Relaxed point defects in SrAl2Sb2O7 (R-3)

Each is one defect in a periodic cell, named by the atoms that it adds and removes. Nearby atoms may have rearranged, and its site needn't be the most stable one. Unless it was free, the lattice is the bulk crystal's, which may come from another functional.

O in place of one Sb atom (Al8O29Sb7Sr4, charge -3), loosely relaxed in r2SCAN:
48
Lattice="-5.3807 -3.1065 7.6925 0 6.2131 7.6925 -5.3807 3.1065 -7.6925" pbc="T T T"
Al -5.411 6.341 -2.279
Al -2.845 1.462 -2.155
Al -8.119 1.577 -2.237
O -3.462 3.212 -2.118
O -6.649 5.201 -2.086
O -6.854 1.951 -1.165
O -3.771 2.406 -0.833
Sr -7.785 4.201 -0.314
Sr -5.444 0.387 -0.104
Sr -2.845 4.527 -0.047
O -7.038 6.47 1.394
O -2.019 0.019 1.489
O -9.68 1.842 1.498
O -4.375 7.482 1.508
O -7.536 -0.061 1.594
O -4.86 4.609 1.64
O -1.577 2.876 1.681
O -4.281 1.8 1.803
O -6.976 2.753 1.808
Al -5.345 3.074 2.39
Sb -5.484 6.246 2.571
Sb -8.148 1.458 2.686
Sb -2.552 1.488 2.707
O -10.328 3.447 3.738
O -7.937 7.686 3.726
O -2.705 7.463 3.802
O -5.314 3.125 4.104
Sb -5.698 0.033 5.063
Sb -8.063 4.583 5.129
Sb -2.693 4.41 5.214
Al -5.397 3.111 5.843
O -3.961 -0.285 5.856
O -0.907 4.702 6.018
O -8.808 6.191 5.956
O -6.532 -1.381 6.124
O -3.421 6.064 6.061
O -9.181 3.344 6.199
O -6.11 1.546 6.265
O -6.47 4.445 6.309
O -3.764 3.298 6.448
Sr -5.34 -3.052 7.604
O -4.746 1.613 8.997
O -7.048 3.307 9.106
O -4.374 4.551 9.187
Al -2.691 4.669 9.695
Al -5.266 0.108 9.753
Al -8.096 4.553 9.795
Sb -5.361 3.121 10.109

O in place of one Sb atom (Al8O29Sb7Sr4, charge -2, atomic moments summing to 0.9 μB), loosely relaxed in r2SCAN:
48
Lattice="-5.3807 -3.1065 7.6925 0 6.2131 7.6925 -5.3807 3.1065 -7.6925" pbc="T T T"
Al -5.377 6.385 -2.277
Al -2.803 1.314 -2.178
Al -8.057 1.597 -2.174
O -4.795 2.355 -2.222
O -3.71 2.637 -1.326
O -6.772 1.988 -1.082
Sr -7.867 4.297 -0.188
Sr -5.387 0.251 -0.112
Sr -2.758 4.623 0.061
O -9.639 1.859 1.448
O -7.007 6.503 1.442
O -7.467 -0.007 1.533
O -2.037 0.042 1.486
O -4.328 7.515 1.532
O -1.567 2.886 1.622
O -4.813 4.653 1.63
O -4.265 1.875 1.669
O -6.987 2.848 1.812
Al -5.332 3.112 2.348
Sb -8.117 1.493 2.647
Sb -5.433 6.273 2.593
Sb -2.585 1.537 2.653
O -10.328 3.306 3.729
O -7.874 7.754 3.794
O -5.275 3.091 4.064
Sb -5.618 -0.03 5.068
Sb -8.037 4.589 5.143
Sb -2.599 4.231 5.247
O -1.399 2.326 5.705
Al -5.394 3.064 5.795
O -0.796 4.811 5.92
O -3.93 -0.324 5.986
O -8.698 6.201 6.029
O -3.349 5.972 6.074
O -6.566 -1.342 6.168
O -6.159 1.507 6.19
O -9.149 3.301 6.191
O -6.458 4.387 6.306
O -3.803 3.247 6.492
Sr -5.322 -3.031 7.616
O -4.752 1.62 9.032
O -7.027 3.328 9.2
O -4.347 4.549 9.266
Al -5.258 0.082 9.734
Al -8.049 4.64 9.797
Al -2.658 4.696 9.761
Sb -5.326 3.113 10.182
O -7.996 4.631 11.511

Sr in place of one O atom (Al8O27Sb8Sr5, charge +2), loosely relaxed in r2SCAN:
48
Lattice="-5.3807 -3.1065 7.6925 0 6.2131 7.6925 -5.3807 3.1065 -7.6925" pbc="T T T"
Sb -5.535 2.959 -2.415
Al -2.61 1.638 -2.183
Al -5.378 6.123 -2.135
Al -8.101 1.535 -1.972
O -3.75 2.827 -1.468
O -6.024 4.62 -1.486
O -6.462 1.659 -1.326
Sr -2.563 4.704 0.414
O -7.327 -0.021 1.103
O -9.74 1.867 1.132
O -6.889 3.142 1.183
O -2.232 0.021 1.589
O -6.884 6.601 1.561
O -4.233 7.64 1.611
O -4.392 1.888 1.662
O -4.627 4.768 1.726
O -1.643 2.828 1.766
Sb -7.941 1.661 1.864
Al -5.404 3.247 2.214
Sb -2.778 1.536 2.708
Sb -5.281 6.364 2.666
O -7.912 -0.934 3.831
O -10.371 2.713 3.86
O -8.016 7.705 3.981
Sr -8.223 1.493 4.794
Sb -2.643 4.685 4.854
Sb -5.218 -0.038 5.068
Sb -8.181 4.786 5.147
Al -5.43 3.225 5.164
O -6.006 1.64 5.848
O -3.803 3.471 5.853
O -3.183 6.25 5.897
O -1.061 4.34 5.962
O -6.438 4.459 5.987
O -6.376 -1.204 6.163
O -3.637 -0.139 6.2
O -9.11 3.328 6.21
O -8.839 6.241 6.253
Sr -2.79 1.863 7.639
Sr -5.099 6.082 7.633
Sr -0.184 6.112 7.682
O -4.868 1.508 9.314
O -4.235 4.252 9.273
O -6.99 3.431 9.457
Al -5.311 -0.122 9.842
Al -7.956 4.861 9.806
Al -2.647 4.649 9.946
Sb -5.31 3.071 10.403

Sr in place of one Sb atom (Al8O28Sb7Sr5, charge -1), loosely relaxed in r2SCAN:
48
Lattice="-5.3807 -3.1065 7.6925 0 6.2131 7.6925 -5.3807 3.1065 -7.6925" pbc="T T T"
O -2.896 1.631 -3.822
O -7.9 1.694 -3.842
O -5.321 6.032 -3.837
Sr -5.376 3.102 -2.864
Al -7.992 1.468 -2.107
Al -2.665 1.657 -2.084
Al -5.493 6.196 -2.101
O -6.412 1.501 -1.483
O -3.477 3.018 -1.468
O -6.271 4.808 -1.505
O -7.464 -0.009 1.548
O -2.05 0.012 1.512
O -9.711 1.787 1.52
O -1.631 2.862 1.536
O -7.031 6.465 1.534
O -4.352 7.522 1.52
O -4.335 1.792 1.566
O -7.018 2.857 1.554
O -4.761 4.651 1.561
Al -5.371 3.1 2.142
Sb -8.06 1.556 2.571
Sb -2.674 1.558 2.566
Sb -5.382 6.207 2.566
O -5.381 3.101 3.869
Sb -5.286 -0.018 5.108
Sb -8.133 4.56 5.106
Sb -2.747 4.749 5.11
Al -5.382 3.1 5.593
O -6.318 -1.395 6.025
O -1.027 4.557 6.011
O -8.806 6.156 6.001
O -3.692 -0.348 6.177
O -5.857 1.512 6.204
O -9.218 3.365 6.199
O -3.774 3.484 6.213
O -6.522 4.3 6.209
O -3.254 6.289 6.19
Sr -2.695 1.523 7.65
Sr -8.076 1.576 7.663
Sr -5.368 6.215 7.657
O -4.787 1.554 9.296
O -7.021 3.381 9.323
O -4.315 4.403 9.303
Al -5.369 -0.022 9.834
Al -2.655 4.679 9.83
Al -8.097 4.674 9.851
Sb -5.366 3.11 10.334
Sr -5.366 3.104 15.3

Al in place of one O atom (Al9O27Sb8Sr4, charge +1), loosely relaxed in r2SCAN:
48
Lattice="-5.3807 -3.1065 7.6925 0 6.2131 7.6925 -5.3807 3.1065 -7.6925" pbc="T T T"
Sb -5.358 3.196 -2.577
Al -5.509 6.317 -2.201
Al -7.978 1.638 -2.118
Al -2.819 1.54 -1.916
O -6.022 4.751 -1.573
O -6.342 1.846 -1.531
O -3.756 2.986 -1.474
O -1.554 1.58 -0.703
Al -2.136 1.756 0.966
O -4.63 4.745 1.435
O -9.635 1.863 1.519
O -3.951 1.874 1.454
O -6.843 2.905 1.457
O -2.002 0.111 1.61
O -6.886 6.563 1.565
O -7.406 0.076 1.694
O -4.199 7.553 1.76
Al -5.153 3.135 1.886
Sb -7.994 1.731 2.571
Sb -5.284 6.179 2.622
Sb -3.398 1.314 3.481
O -4.995 2.932 3.649
O -2.679 -1.348 3.842
O -7.831 -1.536 4.083
Sb -8.198 4.713 4.974
Sb -5.327 -0.219 5.082
Sb -2.82 4.716 5.072
Al -5.397 2.992 5.373
O -6.06 1.444 5.863
O -6.541 4.21 5.922
O -3.629 -0.146 6.148
O -3.826 3.339 6.088
O -1.189 4.472 6.143
O -3.625 6.198 6.088
O -8.534 6.268 6.123
O -9.281 3.588 6.158
Sr -7.985 1.918 7.53
Sr -5.582 5.961 7.618
Sr -2.69 1.668 7.701
Sr -10.54 5.986 7.723
O -4.891 1.525 9.083
O -6.916 3.544 9.246
O -4.191 4.36 9.158
Al -5.501 -0.05 9.748
Al -2.584 4.756 9.795
Al -7.943 4.742 10.056
Sb -5.264 3.076 10.217
O -5.37 0.176 11.474

Al in place of one O atom (Al9O27Sb8Sr4, charge +3), loosely relaxed in r2SCAN:
48
Lattice="-5.3807 -3.1065 7.6925 0 6.2131 7.6925 -5.3807 3.1065 -7.6925" pbc="T T T"
Sb -5.187 3.077 -2.316
Al -2.662 1.395 -2.162
Al -7.988 1.77 -2.194
Al -5.48 6.237 -2.187
O -6.398 1.877 -1.415
O -5.721 4.689 -1.361
O -3.536 2.607 -1.12
Sr -8.007 4.756 0.11
Al -2.639 1.728 0.296
O -2.074 0.289 1.367
O -7.562 0.054 1.496
O -9.758 1.805 1.474
O -4.053 1.897 1.457
O -6.947 2.839 1.505
O -4.142 7.33 1.522
O -4.759 4.648 1.636
O -6.896 6.683 1.576
Al -5.299 3.04 2.114
Sb -8.09 1.628 2.539
Sb -5.322 6.227 2.65
Sb -2.45 1.751 2.929
O -2.411 -0.979 3.801
O -5.291 2.787 3.827
O -0.266 2.906 3.79
O -7.914 -1.521 3.883
Sb -8.091 4.766 4.865
Sb -2.878 4.558 5.167
Sb -5.485 -0.111 5.4
Al -5.482 2.964 5.535
O -8.587 6.366 5.868
O -9.276 3.697 5.995
O -6.569 4.285 6.005
O -1.212 4.327 6.15
O -3.419 6.177 6.197
O -3.746 -0.195 6.265
O -6.154 1.487 6.27
O -3.909 3.323 6.261
O -6.629 -1.456 6.65
Sr -5.602 5.943 7.644
Sr -10.417 5.971 7.629
Sr -8.275 2.181 7.662
O -6.825 3.559 9.181
O -4.829 1.519 9.257
O -4.185 4.447 9.266
Al -5.428 -0.045 9.773
Al -2.565 4.906 9.788
Al -7.964 4.707 9.868
Sb -5.253 3.152 10.278

Al in place of one O atom (Al9O27Sb8Sr4, charge -1), loosely relaxed in r2SCAN:
48
Lattice="-5.3807 -3.1065 7.6925 0 6.2131 7.6925 -5.3807 3.1065 -7.6925" pbc="T T T"
Sb -5.483 3.289 -2.663
Al -8.102 1.566 -2.162
Al -2.802 1.554 -2.153
Al -5.288 6.343 -2.112
O -6.473 1.896 -1.601
O -3.806 2.883 -1.65
O -5.712 4.798 -1.375
Sr -10.575 0.176 -0.081
Sr -5.394 0.152 -0.054
Sr -2.839 4.655 -0.142
Sr -8.016 4.573 -0.009
O -4.079 2.112 1.212
O -2.022 0.048 1.257
O -7.447 0.01 1.543
O -6.869 2.79 1.455
O -4.339 7.581 1.507
O -9.634 1.846 1.646
O -4.772 4.792 1.574
O -7.101 6.504 1.646
Al -2.422 1.728 1.664
Al -5.215 3.145 2.053
Sb -7.95 1.6 2.603
Sb -5.385 6.327 2.603
O -2.76 -1.125 3.783
O -5.359 3.109 3.777
O -2.659 7.638 3.819
Sb -2.909 1.077 4.208
Sb -7.872 4.574 4.944
Sb -2.614 4.708 5.092
Sb -5.47 -0.088 5.189
Al -5.277 3.057 5.506
O -8.534 6.134 5.888
O -3.61 3.308 6.076
O -8.977 3.421 6.067
O -6.272 4.418 6.069
O -3.415 6.192 6.093
O -5.982 1.568 6.153
O -0.969 4.532 6.173
O -6.659 -1.253 6.356
O -4.019 -0.737 6.416
O -7.029 3.37 9.137
O -4.34 4.466 9.141
O -4.809 1.509 9.153
Al -2.697 4.838 9.685
Al -5.484 -0.05 9.819
Al -8.056 4.657 9.795
Sb -5.368 3.103 10.156
O -5.375 0.15 11.551

Al in place of one O atom (Al9O27Sb8Sr4, charge -3), loosely relaxed in r2SCAN:
48
Lattice="-5.3807 -3.1065 7.6925 0 6.2131 7.6925 -5.3807 3.1065 -7.6925" pbc="T T T"
Sb -5.513 3.15 -2.854
Al -5.421 6.318 -2.281
Al -8.131 1.547 -2.103
Al -2.675 1.644 -2.042
O -5.883 4.744 -1.669
O -6.454 1.862 -1.631
O -3.757 2.961 -1.626
Sr -7.899 4.681 -0.176
Sr -2.838 4.741 -0.149
Sr -5.235 0.145 0.112
O -9.612 1.733 1.393
O -6.949 2.831 1.443
O -7.01 6.454 1.452
O -4.315 1.763 1.638
O -4.741 4.683 1.587
O -4.309 7.521 1.579
O -7.368 -0.01 1.663
O -2.128 -0.12 1.799
Al -5.305 3.073 2.149
Sb -8.008 1.6 2.557
Sb -5.399 6.239 2.618
Al -1.796 3.463 2.975
Sb -2.792 1.092 3.37
O -5.602 3.22 3.852
O -8.19 7.346 3.895
O -2.576 7.587 3.91
Sb -3.005 4.841 5.032
Sb -5.399 0.079 5.059
Sb -8.063 4.792 5.133
Al -5.424 3.175 5.57
O -1.148 4.48 5.916
O -6.032 1.625 6.145
O -3.756 3.313 6.131
O -9.187 3.458 6.079
O -3.789 -0.263 6.175
O -6.438 4.484 6.208
O -6.431 -1.146 6.288
O -8.705 6.235 6.303
O -3.067 6.349 6.473
Sr -0.364 6.175 7.695
O -4.414 1.58 9.105
O -7.034 3.433 9.067
O -4.398 4.362 9.227
Al -5.16 0.04 9.504
Al -2.769 4.519 9.867
Al -8.033 4.649 9.871
Sb -5.462 2.954 10.178
O -5.332 0.054 11.339

Al in place of one O atom (Al9O27Sb8Sr4, charge +2, atomic moments summing to 0.4 μB), loosely relaxed in r2SCAN:
48
Lattice="-5.3807 -3.1065 7.6925 0 6.2131 7.6925 -5.3807 3.1065 -7.6925" pbc="T T T"
Sb -5.377 3.182 -2.559
Al -5.543 6.305 -2.18
Al -7.95 1.621 -2.065
Al -2.783 1.632 -1.923
O -6.089 4.74 -1.589
O -6.305 1.814 -1.495
O -3.743 3.053 -1.479
O -1.533 1.748 -0.663
Al -2.304 1.543 0.871
O -3.995 1.835 1.438
O -6.887 2.921 1.442
O -4.59 4.73 1.4
O -9.671 1.817 1.543
O -1.961 0.018 1.576
O -6.878 6.509 1.614
O -7.387 0.087 1.711
Al -5.192 3.146 1.807
O -4.184 7.545 1.756
Sb -7.992 1.731 2.568
Sb -5.243 6.151 2.616
Sb -3.384 1.461 3.519
O -4.983 2.921 3.583
O -2.662 -1.377 3.895
O -7.819 -1.553 4.084
Sb -8.23 4.734 4.952
Sb -5.231 -0.179 5.064
Sb -2.797 4.821 5.103
Al -5.395 3.018 5.324
O -6.017 1.463 5.834
O -6.555 4.211 5.863
O -3.824 3.379 6.021
O -9.302 3.588 6.13
O -3.621 -0.188 6.226
O -1.188 4.483 6.171
O -8.52 6.248 6.163
O -3.532 6.28 6.208
Sr -7.965 1.962 7.47
Sr -5.599 5.901 7.599
Sr -2.716 1.717 7.692
Sr -10.529 5.969 7.747
O -5.031 1.49 9.041
O -6.895 3.591 9.217
O -4.159 4.28 9.171
Al -5.415 -0.062 9.794
Al -2.572 4.702 9.855
Al -7.938 4.75 10.06
Sb -5.29 3.058 10.224
O -5.467 0.149 11.484

Al in place of one O atom (Al9O27Sb8Sr4, charge -2, atomic moments summing to 0.4 μB), loosely relaxed in r2SCAN:
48
Lattice="-5.3807 -3.1065 7.6925 0 6.2131 7.6925 -5.3807 3.1065 -7.6925" pbc="T T T"
Sb -5.413 3.099 -2.692
Al -5.483 6.297 -2.335
Al -8.079 1.553 -2.065
Al -2.647 1.626 -1.989
O -5.935 4.725 -1.683
O -3.718 2.985 -1.595
O -6.416 1.86 -1.515
Sr -7.937 4.743 -0.154
Sr -5.312 -0.045 0.132
O -9.64 1.725 1.361
O -6.972 2.866 1.427
O -6.945 6.486 1.448
O -4.714 4.654 1.554
O -4.251 7.507 1.59
O -2.103 -0.088 1.75
O -7.367 0.028 1.712
O -4.368 1.701 1.654
Al -5.336 3.079 2.114
Sb -8.046 1.654 2.539
Sb -5.349 6.215 2.602
Al -1.847 3.549 2.93
Sb -2.938 1.205 3.117
O -5.586 3.172 3.823
O -7.997 7.383 3.931
O -2.602 7.604 3.96
Sb -5.405 0.038 5.08
Sb -8.113 4.807 5.073
Sb -3.037 4.857 5.053
Al -5.456 3.15 5.544
O -1.199 4.452 5.899
O -9.249 3.472 6.011
O -3.736 -0.221 6.127
O -6.036 1.597 6.143
O -3.805 3.328 6.134
O -6.507 4.434 6.167
O -6.392 -1.194 6.314
O -8.707 6.241 6.285
O -3.118 6.35 6.505
Sr -8.157 1.803 7.56
Sr -0.283 6.098 7.685
O -4.427 1.554 9.136
O -6.948 3.521 9.093
O -4.33 4.337 9.31
Al -5.232 0.015 9.441
Al -2.691 4.538 9.903
Al -7.996 4.676 9.921
Sb -5.43 2.923 10.235
O -5.443 -0.007 11.287

Sb in place of one O atom (Al8O27Sb9Sr4, charge +1, atomic moments summing to 1.1 μB), loosely relaxed in r2SCAN:
48
Lattice="-5.3807 -3.1065 7.6925 0 6.2131 7.6925 -5.3807 3.1065 -7.6925" pbc="T T T"
Sb -5.384 3.093 -2.726
Al -8.023 1.527 -2.132
Al -2.691 1.602 -2.144
Al -5.428 6.169 -2.14
O -6.327 1.73 -1.656
O -3.727 2.959 -1.663
O -6.085 4.595 -1.654
Sr -5.375 0.002 -0.005
Sr -2.704 4.644 -0.003
Sr -8.064 4.663 -0.001
O -7.037 2.634 1.037
O -4.155 1.911 1.052
O -4.969 4.763 1.052
Al -5.389 3.101 1.273
O -7.464 -0.086 1.484
O -2.108 -0.004 1.49
O -9.722 1.817 1.478
O -1.587 2.906 1.5
O -7.1 6.502 1.505
O -4.328 7.49 1.493
Sb -8.016 1.541 2.383
Sb -2.716 1.611 2.398
Sb -5.417 6.154 2.403
O -2.703 -1.55 3.847
O -10.753 3.094 3.84
Sb -5.409 3.084 3.849
Sb -5.35 0.056 5.304
Sb -8.05 4.603 5.296
Sb -2.758 4.65 5.288
O -6.436 -1.292 6.203
O -3.66 -0.282 6.194
O -9.179 3.308 6.196
O -1.053 4.375 6.194
O -8.667 6.217 6.199
O -3.299 6.283 6.185
Al -5.388 3.104 6.438
O -3.734 3.564 6.641
O -6.607 4.314 6.638
O -5.808 1.441 6.66
Sr -0.007 6.2 7.689
O -4.664 1.603 9.342
O -7.032 3.232 9.33
O -4.438 4.469 9.333
Al -5.332 0.031 9.82
Al -8.063 4.592 9.815
Al -2.748 4.687 9.825
Sb -5.38 3.104 10.404
O -8.054 4.652 11.528

Sb in place of one O atom (Al8O27Sb9Sr4, charge -1), loosely relaxed in r2SCAN:
48
Lattice="-5.3807 -3.1065 7.6925 0 6.2131 7.6925 -5.3807 3.1065 -7.6925" pbc="T T T"
Sb -5.279 3.168 -2.654
Al -5.439 6.425 -2.383
Al -7.974 1.669 -2.067
Al -2.679 1.574 -1.896
O -5.944 4.828 -1.829
O -3.645 3.038 -1.568
O -6.356 2.041 -1.464
Sr -7.857 4.716 -0.103
Sr -5.372 9.109 0.045
O -5.148 4.549 1.253
O -6.911 6.624 1.404
O -4.667 1.529 1.573
O -9.73 1.634 1.557
O -7.215 2.782 1.574
O -4.161 7.243 1.603
O -7.503 -0.119 1.67
O -2.021 0.051 1.711
Al -5.523 2.995 2.026
Sb -2.125 3.636 2.35
Sb -5.402 6.028 2.517
Sb -8.11 1.442 2.683
Sb -3.153 1.242 2.863
O -5.418 3.115 3.76
O -9.949 3.176 3.803
O -7.896 7.601 3.917
O -2.615 7.581 4.045
Sb -8.158 4.853 5.108
Sb -3.058 4.85 5.129
Sb -5.421 -0.118 5.175
Al -5.46 3.038 5.487
O -1.234 4.528 5.823
O -3.705 -0.172 6.147
O -6.088 1.497 6.062
O -6.592 4.231 6.149
O -3.856 3.335 6.177
O -9.421 3.863 6.271
O -8.489 6.363 6.331
O -6.392 -1.347 6.372
O -3.369 6.328 6.489
Sr -8.244 2.053 7.398
Sr -5.562 6.015 7.764
O -4.454 1.58 9.124
O -6.809 3.477 9.182
O -4.229 4.449 9.307
Al -5.044 0.041 9.807
Al -2.586 4.676 9.884
Al -7.97 4.53 10.004
Sb -5.22 3.031 10.246

Sb in place of one O atom (Al8O27Sb9Sr4, charge -3), loosely relaxed in r2SCAN:
48
Lattice="-5.3807 -3.1065 7.6925 0 6.2131 7.6925 -5.3807 3.1065 -7.6925" pbc="T T T"
Sb -5.412 3.242 -2.874
Al -5.303 6.415 -2.321
Al -8.073 1.705 -2.109
Al -2.672 1.557 -2.034
O -3.676 2.935 -1.682
O -6.42 2.054 -1.631
O -5.623 4.834 -1.63
Sr -3.157 4.862 -0.31
Sr -7.778 4.648 -0.092
Sr -5.443 0.09 0.069
O -5.179 4.599 1.365
O -7.054 6.567 1.458
O -7.519 -0.152 1.597
O -9.715 1.634 1.569
O -4.662 1.614 1.593
O -7.196 2.792 1.576
O -4.29 7.307 1.579
O -1.956 -0.029 1.86
Al -5.482 2.992 2.125
Sb -2.131 3.527 2.278
Sb -5.488 6.107 2.571
Sb -8.061 1.406 2.661
Sb -2.596 1.134 3.435
O -9.911 3.143 3.831
O -5.572 3.28 3.843
O -2.567 7.466 3.924
Sb -5.443 0.015 5.117
Sb -2.98 4.8 5.069
Sb -8.04 4.897 5.183
Al -5.44 3.115 5.555
O -1.151 4.485 5.814
O -6.134 1.586 6.099
O -3.75 3.249 6.096
O -3.788 -0.166 6.199
O -6.429 4.425 6.221
O -6.397 -1.307 6.273
O -9.274 3.843 6.309
O -3.222 6.283 6.443
O -8.52 6.406 6.353
Sr -0.087 6.121 7.759
O -4.424 1.555 9.108
O -6.957 3.351 9.075
O -4.36 4.422 9.186
Al -5.016 0.044 9.844
Al -2.758 4.669 9.849
Al -8.034 4.493 9.885
Sb -5.345 2.987 10.156
O -2.833 4.452 11.58

Sb in place of one Sr atom (Al8O28Sb9Sr3, charge +3), loosely relaxed in r2SCAN:
48
Lattice="-5.3807 -3.1065 7.6925 0 6.2131 7.6925 -5.3807 3.1065 -7.6925" pbc="T T T"
Sb -5.391 3.097 -2.498
Al -2.691 1.492 -2.132
Al -8.137 1.593 -2.104
Al -5.322 6.233 -2.117
O -6.501 1.82 -1.483
O -3.721 2.78 -1.494
O -5.953 4.706 -1.503
Sr -5.363 0.005 -0.007
O -1.816 -0.078 1.393
O -9.9 1.611 1.37
O -4.396 7.792 1.359
O -7.399 0.053 1.542
O -4.315 1.782 1.542
O -7.022 2.865 1.497
O -1.692 2.862 1.536
O -4.745 4.682 1.512
O -7.003 6.396 1.565
Al -5.361 3.116 2.114
Sb -2.643 1.482 2.499
Sb -8.123 1.586 2.461
Sb -5.308 6.276 2.482
O -8.068 -1.537 3.829
O -10.749 3.096 3.843
O -5.379 3.14 3.839
Sb -5.437 -0.053 5.192
Sb -2.616 4.626 5.211
Sb -8.112 4.735 5.204
Al -5.393 3.118 5.564
O -3.756 -0.177 6.14
O -6.01 1.546 6.147
O -3.338 6.168 6.115
O -9.06 3.345 6.156
O -3.73 3.36 6.18
O -6.439 4.443 6.157
O -6.357 -1.558 6.303
O -0.851 4.596 6.309
O -8.957 6.293 6.327
Sr -8.062 1.547 7.684
Sr -2.688 1.564 7.691
Sb -10.737 6.207 7.699
O -4.809 1.501 9.187
O -7.041 3.426 9.17
O -4.259 4.387 9.177
Al -5.428 -0.031 9.804
Al -2.628 4.619 9.816
Al -8.055 4.734 9.789
Sb -5.375 3.11 10.182
O -2.704 4.654 11.548

Sb in place of one Sr atom (Al8O28Sb9Sr3, charge +1), loosely relaxed in r2SCAN:
48
Lattice="-5.3807 -3.1065 7.6925 0 6.2131 7.6925 -5.3807 3.1065 -7.6925" pbc="T T T"
Sb -5.385 3.27 -2.569
Al -8.064 1.563 -2.39
Al -2.848 1.485 -2.103
Al -5.383 6.339 -1.98
O -6.488 1.924 -1.661
O -3.77 2.863 -1.506
O -5.998 4.775 -1.437
Sr -5.622 0.065 -0.058
Sr -8.155 4.411 0.036
Sr -2.712 4.679 0.048
O -1.921 -0.068 1.183
O -7.104 6.341 1.406
O -4.24 1.766 1.458
O -4.513 7.557 1.497
O -7.603 0.024 1.579
O -6.927 2.781 1.604
O -1.615 2.886 1.566
O -4.741 4.627 1.639
O -9.687 2.026 1.652
Al -5.276 3.025 2.182
Sb -2.599 1.465 2.466
Sb -5.505 6.192 2.552
Sb -8.074 1.584 2.662
O -2.624 -1.39 3.579
O -5.164 2.844 3.898
O -2.852 7.716 3.866
O -0.145 3.348 3.996
Sb -8.008 4.542 5.024
Sb -5.521 -0.116 5.132
Sb -2.747 4.63 5.204
Al -5.315 2.971 5.618
O -8.586 6.195 5.886
O -3.804 -0.356 6
O -6.369 4.313 6.087
O -6.527 -1.55 6.245
O -5.977 1.437 6.237
O -9.09 3.401 6.206
O -3.482 6.158 6.176
O -3.676 3.273 6.256
O -1.001 4.63 6.374
Sb -0.278 6.186 7.582
O -4.387 4.525 9.072
O -7.123 3.451 9.207
O -4.838 1.687 9.297
Al -2.7 4.624 9.555
Al -8.234 4.688 9.826
Al -5.406 0.154 9.963
Sb -5.439 3.303 10.221

Sb in place of one Al atom (Al7O28Sb9Sr4, charge +2), loosely relaxed in r2SCAN:
48
Lattice="-5.3807 -3.1065 7.6925 0 6.2131 7.6925 -5.3807 3.1065 -7.6925" pbc="T T T"
Sb -5.395 3.08 -2.392
Al -7.981 1.485 -1.977
Al -2.674 1.679 -2.043
Al -5.502 6.137 -2.039
O -3.718 2.948 -1.362
O -6.347 1.728 -1.315
O -6.083 4.606 -1.348
O -7.239 2.975 1.338
O -4.579 4.78 1.341
O -4.338 1.582 1.362
O -7.439 0.115 1.545
O -1.739 2.795 1.538
O -9.803 1.775 1.616
O -6.909 6.427 1.595
O -4.272 7.584 1.599
O -2.039 -0.066 1.66
Sb -5.392 3.113 1.692
Sb -2.667 1.484 2.63
Sb -8.154 1.576 2.606
Sb -5.27 6.283 2.625
O -5.395 3.147 3.562
O -8.041 -1.282 3.915
O -0.251 2.947 3.92
O -7.883 7.629 3.979
Sb -2.644 4.802 5.047
Sb -5.262 -0.134 5.068
Sb -8.257 4.652 5.066
Al -5.403 3.113 5.309
O -5.841 1.538 5.931
O -3.828 3.521 5.957
O -6.541 4.277 5.955
O -9.209 3.316 6.145
O -3.28 6.302 6.137
O -6.387 -1.251 6.214
O -3.661 -0.286 6.19
O -1.125 4.382 6.207
O -8.669 6.157 6.249
Sr -7.761 1.707 7.574
Sr -2.975 1.786 7.598
Sr -5.385 5.845 7.592
Sr -0.031 6.196 7.702
O -4.929 1.508 9.282
O -6.944 3.522 9.261
O -4.199 4.253 9.282
Al -5.495 -0.045 9.895
Al -8.01 4.78 9.888
Al -2.597 4.573 9.953
Sb -5.368 3.095 10.348

Sb in place of one Al atom (Al7O28Sb9Sr4, charge +1, atomic moments summing to 0.8 μB), loosely relaxed in r2SCAN:
48
Lattice="-5.3807 -3.1065 7.6925 0 6.2131 7.6925 -5.3807 3.1065 -7.6925" pbc="T T T"
Sr -5.401 3.089 -7.587
Sb -5.387 3.083 -2.399
Al -8.002 1.484 -1.958
Al -2.658 1.649 -1.996
Al -5.487 6.167 -2.002
O -3.706 2.946 -1.378
O -6.08 4.615 -1.371
O -6.352 1.727 -1.339
O -4.39 1.377 1.435
O -7.383 3.118 1.426
Sb -5.381 3.116 1.408
O -4.368 4.846 1.42
O -7.448 0.246 1.637
O -1.855 2.733 1.617
O -2.009 -0.143 1.711
O -9.883 1.793 1.681
O -6.808 6.349 1.664
O -4.242 7.661 1.688
Sb -8.187 1.744 2.65
Sb -2.797 1.373 2.659
Sb -5.134 6.223 2.664
O -5.374 3.137 3.354
O -7.932 -1.398 3.964
O -0.214 3.102 3.958
O -7.989 7.58 4
Sb -5.276 -0.173 5.058
Al -5.4 3.111 5.093
Sb -8.285 4.671 5.058
Sb -2.612 4.812 5.056
O -5.862 1.555 5.789
O -3.838 3.488 5.83
O -6.513 4.282 5.809
O -3.675 -0.278 6.202
O -9.189 3.33 6.182
O -3.281 6.279 6.185
O -6.388 -1.221 6.295
O -1.147 4.365 6.289
O -8.638 6.146 6.308
Sr -7.684 1.712 7.589
Sr -3.01 1.832 7.61
Sr -5.429 5.785 7.607
O -5.162 1.491 9.173
O -6.863 3.735 9.166
O -4.076 4.083 9.191
Al -5.612 -0.055 9.925
Al -7.98 4.888 9.933
Al -2.527 4.481 9.97
Sb -5.377 3.097 10.285
